Relaxed structures: Fm-3m LiCl(100) on I-42d CuAlS2(110)

6 cells of LiCl(100) on 2 of CuAlS2(110), with [011] along [1-10]; the film is strained by +3.8% and −3.1% in the plane and −0.1% along its normal. The learned potential PET-MAD placed the film on the substrate, for up to three pairs of terminations. DFT then relaxed up to 6 Å on each side of the interface, with the rest of the substrate held and the rest of the film rigid, and the same atoms of each slab alone.

The interface (20 Al, 48 Cl, 20 Cu, 48 Li and 40 S atoms), relaxed in r2SCAN+rVV10:
176
Lattice="4.3384 6.0726 0 -8.5 6.0726 0 0 0 51.2" pbc="T T F"
S -7.418 5.329 6.78
S -0.998 5.329 6.78
S -3.199 2.352 7.153
S -5.279 8.424 7.153
Al -1.331 3.421 7.702
Cu -5.635 6.247 7.691
Cu 0.784 6.247 7.691
Al -3.411 9.493 7.702
Cu -1.886 5.835 8.801
Cu -3.966 11.908 8.801
S 0.036 2.184 8.962
Al 2.129 3.019 8.983
S -2.045 8.257 8.962
Al 0.048 9.092 8.983
S -4.165 5.283 9.053
S 2.254 5.283 9.053
Cu -1.04 3.022 10.808
Al -5.267 6.083 10.849
Al 1.153 6.083 10.849
S -5.289 8.342 10.848
S 1.13 8.342 10.848
Cu -3.121 9.095 10.808
S -7.402 5.323 10.877
S -0.983 5.323 10.877
Al 0 0 12.721
S 0.008 2.257 12.745
Cu -4.25 3.036 12.721
Cu 2.169 3.036 12.721
S -4.214 5.333 12.696
S 2.205 5.333 12.696
Al -2.081 6.073 12.721
S -2.073 8.33 12.745
S -3.173 2.297 14.611
Al -1.04 3.036 14.586
S -1.033 5.293 14.562
Cu -5.29 6.073 14.586
Cu 1.129 6.073 14.586
S -5.254 8.37 14.611
Al -3.121 9.109 14.586
S -3.114 11.366 14.562
S 0.036 2.297 16.428
S -2.045 8.37 16.428
Cu 0 0 16.452
Al -4.25 3.036 16.452
Al 2.169 3.036 16.452
S -4.242 5.293 16.477
S 2.177 5.293 16.477
Cu -2.081 6.073 16.452
Cu -1.04 3.036 18.318
S -7.423 5.333 18.343
S -1.004 5.333 18.343
Al -5.29 6.073 18.318
Al 1.129 6.073 18.318
S -5.283 8.33 18.293
S 1.136 8.33 18.293
Cu -3.121 9.109 18.318
Cu 2.111 3.063 20.142
S -4.183 5.3 20.14
Al -0.016 0.02 20.159
S -0.038 2.275 20.228
S 2.191 5.354 20.177
Al -2.055 6.056 20.198
S -2.053 8.319 20.192
Cu 0.125 9.066 20.254
S -7.401 5.302 21.948
S -0.941 5.278 22.027
Cu -5.229 6.085 22.003
S -5.292 8.374 22.014
Al -3.175 9.124 21.979
Al -1.043 3.014 22.127
S -3.19 2.282 22.22
Cu 1.266 6.04 22.18
Cu -2.443 6.174 23.375
Cu 3.995 6.151 23.403
Al 2.133 3.102 23.811
Al -4.467 3.247 23.822
S -2.171 8.381 23.846
S 0.048 2.244 23.952
S -4.405 5.41 23.994
S 2.134 5.266 24.154
Cl -5.355 8.323 25.765
Cl 0.186 8.898 26.108
Li -4.789 5.734 26.34
Li -2.596 8.687 26.303
Li 3.052 4.872 26.459
Cl -2.899 11.179 26.543
Li 0.732 1.598 26.631
Cl -2.24 6.172 26.688
Li 0.326 6.452 26.7
Li -1.789 3.643 26.803
Cl -1.558 1.119 26.935
Cl 0.536 4.097 26.931
Li -2.926 11.204 29.037
Cl -4.764 5.655 29.071
Li -2.253 6.17 29.115
Cl -2.59 8.694 29.096
Cl 0.988 1.581 29.233
Cl 3.11 4.576 29.223
Cl -1.996 3.632 29.274
Li 0.613 4.118 29.272
Cl 0.231 6.711 29.254
Li 2.754 7.149 29.275
Li -0.104 9.192 29.345
Li -5.084 8.191 29.368
Li 0.912 1.599 31.757
Li -1.921 3.623 31.757
Cl 0.58 4.129 31.757
Li 3.081 4.635 31.757
Li -4.755 5.647 31.757
Cl -2.253 6.154 31.757
Li 0.248 6.66 31.757
Cl 2.749 7.166 31.757
Cl -5.087 8.178 31.757
Li -2.586 8.684 31.757
Cl -0.084 9.19 31.757
Cl -2.918 11.214 31.757
Cl 0.912 1.599 34.295
Cl -1.921 3.623 34.295
Li 0.58 4.129 34.295
Cl 3.081 4.635 34.295
Cl -4.755 5.647 34.295
Li -2.253 6.154 34.295
Cl 0.248 6.66 34.295
Li 2.749 7.166 34.295
Li -5.087 8.178 34.295
Cl -2.586 8.684 34.295
Li -0.084 9.19 34.295
Li -2.918 11.214 34.295
Li 0.912 1.599 36.832
Li -1.921 3.623 36.832
Cl 0.58 4.129 36.832
Li 3.081 4.635 36.832
Li -4.755 5.647 36.832
Cl -2.253 6.154 36.832
Li 0.248 6.66 36.832
Cl 2.749 7.166 36.832
Cl -5.087 8.178 36.832
Li -2.586 8.684 36.832
Cl -0.084 9.19 36.832
Cl -2.918 11.214 36.832
Cl 0.912 1.599 39.37
Cl -1.921 3.623 39.37
Li 0.58 4.129 39.37
Cl 3.081 4.635 39.37
Cl -4.755 5.647 39.37
Li -2.253 6.154 39.37
Cl 0.248 6.66 39.37
Li 2.749 7.166 39.37
Li -5.087 8.178 39.37
Cl -2.586 8.684 39.37
Li -0.084 9.19 39.37
Li -2.918 11.214 39.37
Li 0.922 1.607 41.945
Li -1.912 3.631 41.945
Cl 0.579 4.129 41.879
Li 3.091 4.643 41.945
Li -4.745 5.655 41.945
Cl -2.254 6.153 41.879
Li 0.258 6.668 41.945
Cl 2.748 7.165 41.879
Cl -5.088 8.177 41.879
Li -2.576 8.692 41.945
Cl -0.085 9.189 41.879
Cl -2.919 11.213 41.879
Li 0.583 4.135 44.303
Li -2.25 6.159 44.303
Li 2.752 7.171 44.303
Li -5.084 8.184 44.303
Li -0.081 9.196 44.303
Li -2.914 11.22 44.303
Cl 0.915 1.6 44.476
Cl -1.919 3.624 44.476
Cl 3.084 4.637 44.476
Cl -4.752 5.649 44.476
Cl 0.25 6.661 44.476
Cl -2.583 8.685 44.476

The strained slab of Fm-3m LiCl(100) alone (48 Cl and 48 Li atoms), relaxed in r2SCAN+rVV10:
96
Lattice="4.3384 6.0726 0 -8.5 6.0726 0 0 0 32" pbc="T T F"
Cl 0.583 4.13 7.091
Cl -2.251 6.151 7.091
Cl 2.746 7.174 7.087
Cl -5.076 8.184 7.09
Cl -0.088 9.193 7.091
Cl -2.918 11.227 7.086
Li 0.918 1.613 7.273
Li -1.925 3.625 7.274
Li 3.094 4.651 7.272
Li -4.749 5.66 7.268
Li 0.241 6.659 7.271
Li -2.574 8.706 7.272
Li 0.584 4.141 9.606
Li -2.253 6.156 9.615
Li 2.752 7.17 9.613
Li -5.085 8.19 9.607
Li -0.083 9.193 9.611
Li -2.906 11.228 9.62
Cl 0.917 1.606 9.686
Cl -1.923 3.62 9.686
Cl 3.085 4.644 9.684
Cl -4.756 5.652 9.685
Cl 0.246 6.658 9.685
Cl -2.583 8.69 9.687
Li 0.913 1.603 12.195
Li -1.92 3.627 12.195
Cl 0.581 4.133 12.195
Li 3.082 4.639 12.195
Li -4.754 5.651 12.195
Cl -2.253 6.157 12.195
Li 0.249 6.663 12.195
Cl 2.75 7.169 12.195
Cl -5.086 8.181 12.195
Li -2.585 8.687 12.195
Cl -0.083 9.194 12.195
Cl -2.917 11.218 12.195
Cl 0.913 1.603 14.732
Cl -1.92 3.627 14.732
Li 0.581 4.133 14.732
Cl 3.082 4.639 14.732
Cl -4.754 5.651 14.732
Li -2.253 6.157 14.732
Cl 0.249 6.663 14.732
Li 2.75 7.169 14.732
Li -5.086 8.181 14.732
Cl -2.585 8.687 14.732
Li -0.083 9.194 14.732
Li -2.917 11.218 14.732
Li 0.913 1.603 17.27
Li -1.92 3.627 17.27
Cl 0.581 4.133 17.27
Li 3.082 4.639 17.27
Li -4.754 5.651 17.27
Cl -2.253 6.157 17.27
Li 0.249 6.663 17.27
Cl 2.75 7.169 17.27
Cl -5.086 8.181 17.27
Li -2.585 8.687 17.27
Cl -0.083 9.194 17.27
Cl -2.917 11.218 17.27
Cl 0.913 1.603 19.807
Cl -1.92 3.627 19.807
Li 0.581 4.133 19.807
Cl 3.082 4.639 19.807
Cl -4.754 5.651 19.807
Li -2.253 6.157 19.807
Cl 0.249 6.663 19.807
Li 2.75 7.169 19.807
Li -5.086 8.181 19.807
Cl -2.585 8.687 19.807
Li -0.083 9.194 19.807
Li -2.917 11.218 19.807
Cl 0.58 4.132 22.316
Cl -2.253 6.157 22.316
Cl 2.749 7.169 22.316
Cl -5.087 8.181 22.316
Cl -0.084 9.193 22.316
Cl -2.918 11.217 22.316
Li 0.923 1.611 22.383
Li -1.911 3.635 22.383
Li 3.092 4.647 22.383
Li -4.744 5.659 22.383
Li 0.258 6.671 22.383
Li -2.575 8.695 22.383
Li 0.584 4.139 24.741
Li -2.249 6.163 24.741
Li 2.753 7.175 24.741
Li -5.083 8.187 24.741
Li -0.08 9.199 24.741
Li -2.914 11.224 24.741
Cl 0.915 1.604 24.914
Cl -1.918 3.628 24.914
Cl 3.085 4.64 24.914
Cl -4.751 5.652 24.914
Cl 0.251 6.665 24.914
Cl -2.582 8.689 24.914
